Relaxed structures: La3CuO6

In La3CuO6, a fraction x of the La atoms was replaced by Y. Every composition used one cell of 10 atoms with 3 of these sites, and the atoms and the lattice relaxed.

La3CuO6 (P2/m), relaxed in MS-PBEl (VASP):
{"group": "P2/m", "cell": {"a": 3.982, "b": 5.632, "c": 6.897, "beta": 103.31}, "sites": [["Cu", "1c", 0, 0, 0.5], ["La", "1a", 0, 0, 0], ["La", "2n", 0.3863, 0.5, 0.7221], ["O", "2j", 0.5, 0.2552, 0], ["O", "4o", 0.1261, 0.2383, 0.3407]]}

La3CuO6 (P2/m), relaxed in AM05 (SIESTA):
{"group": "P2/m", "cell": {"a": 3.977, "b": 5.587, "c": 6.818, "beta": 103.85}, "sites": [["Cu", "1c", 0, 0, 0.5], ["La", "1a", 0, 0, 0], ["La", "2n", 0.384, 0.5, 0.7189], ["O", "2j", 0.5, 0.2535, 0], ["O", "4o", 0.1308, 0.24, 0.3423]]}

La2YCuO6 (P2/m), unstable to distortion according to a learned potential, relaxed in PBEsol (our DFT code):
{"group": "P2/m", "cell": {"a": 3.838, "b": 5.502, "c": 6.713, "beta": 102.98}, "sites": [["Cu", "1c", 0, 0, 0.5], ["La", "2n", 0.3932, 0.5, 0.7229], ["O", "2j", 0.5, 0.2439, 0], ["O", "4o", 0.1262, 0.2331, 0.3336], ["Y", "1a", 0, 0, 0]]}

La2YCuO6 (P2/m), unstable to distortion according to a learned potential, relaxed in MS-PBEl (VASP):
{"group": "P2/m", "cell": {"a": 3.868, "b": 5.57, "c": 6.835, "beta": 102.44}, "sites": [["Cu", "1c", 0, 0, 0.5], ["La", "2n", 0.3944, 0.5, 0.7266], ["O", "2j", 0.5, 0.2455, 0], ["O", "4o", 0.1205, 0.2333, 0.3316], ["Y", "1a", 0, 0, 0]]}

La2YCuO6 (P2/m), unstable to distortion according to a learned potential, relaxed in AM05 (SIESTA):
{"group": "P2/m", "cell": {"a": 3.861, "b": 5.521, "c": 6.748, "beta": 103.03}, "sites": [["Cu", "1c", 0, 0, 0.5], ["La", "2n", 0.3911, 0.5, 0.7234], ["O", "2j", 0.5, 0.2432, 0], ["O", "4o", 0.1258, 0.2341, 0.3322], ["Y", "1a", 0, 0, 0]]}

LaY2CuO6 (Pm), unstable to distortion according to a learned potential, relaxed in r2SCAN (our DFT code):
{"group": "Pm", "cell": {"a": 3.768, "b": 5.46, "c": 6.704, "beta": 103.18}, "sites": [["Cu", "1a", 0.0005, 0, 0.4954], ["La", "1b", 0.3898, 0.5, 0.7207], ["O", "2c", 0.1272, 0.244, 0.332], ["O", "2c", 0.5025, 0.2483, 0.0099], ["O", "2c", 0.8649, 0.2318, 0.6584], ["Y", "1a", 0.0076, 0, 0.0155], ["Y", "1b", 0.6128, 0.5, 0.2679]]}

LaY2CuO6 (Pm), unstable to distortion according to a learned potential, relaxed in PBEsol (our DFT code):
{"group": "Pm", "cell": {"a": 3.75, "b": 5.424, "c": 6.647, "beta": 103.35}, "sites": [["Cu", "1a", 0.0013, 0, 0.4956], ["La", "1b", 0.3894, 0.5, 0.7201], ["O", "2c", 0.1292, 0.2452, 0.3317], ["O", "2c", 0.5023, 0.248, 0.0095], ["O", "2c", 0.863, 0.2329, 0.6593], ["Y", "1a", 0.0071, 0, 0.015], ["Y", "1b", 0.6133, 0.5, 0.2684]]}

LaY2CuO6 (Pm), unstable to distortion according to a learned potential, relaxed in MS-PBEl (VASP):
{"group": "Pm", "cell": {"a": 3.775, "b": 5.493, "c": 6.781, "beta": 102.78}, "sites": [["Cu", "1a", 0.001, 0, 0.4954], ["La", "1b", 0.3917, 0.5, 0.7243], ["O", "2c", 0.1237, 0.2442, 0.329], ["O", "2c", 0.502, 0.2494, 0.0094], ["O", "2c", 0.8679, 0.234, 0.6599], ["Y", "1a", 0.0084, 0, 0.0179], ["Y", "1b", 0.6115, 0.5, 0.2657]]}

Y3CuO6 (P2/m), unstable to distortion according to a learned potential, relaxed in PBEsol (our DFT code):
{"group": "P2/m", "cell": {"a": 3.671, "b": 5.345, "c": 6.511, "beta": 103.71}, "sites": [["Cu", "1c", 0, 0, 0.5], ["O", "2j", 0.5, 0.2524, 0], ["O", "4o", 0.1382, 0.2451, 0.3368], ["Y", "1a", 0, 0, 0], ["Y", "2n", 0.3828, 0.5, 0.7269]]}

Y3CuO6 (P2/m), unstable to distortion according to a learned potential, relaxed in MS-PBEl (VASP):
{"group": "P2/m", "cell": {"a": 3.694, "b": 5.414, "c": 6.648, "beta": 103.15}, "sites": [["Cu", "1c", 0, 0, 0.5], ["O", "2j", 0.5, 0.2536, 0], ["O", "4o", 0.1328, 0.2445, 0.3346], ["Y", "1a", 0, 0, 0], ["Y", "2n", 0.3853, 0.5, 0.7305]]}

Y3CuO6 (P2/m), unstable to distortion according to a learned potential, relaxed in AM05 (SIESTA):
{"group": "P2/m", "cell": {"a": 3.684, "b": 5.367, "c": 6.535, "beta": 103.71}, "sites": [["Cu", "1c", 0, 0, 0.5], ["O", "2j", 0.5, 0.2524, 0], ["O", "4o", 0.1378, 0.2462, 0.3353], ["Y", "1a", 0, 0, 0], ["Y", "2n", 0.3821, 0.5, 0.7274]]}
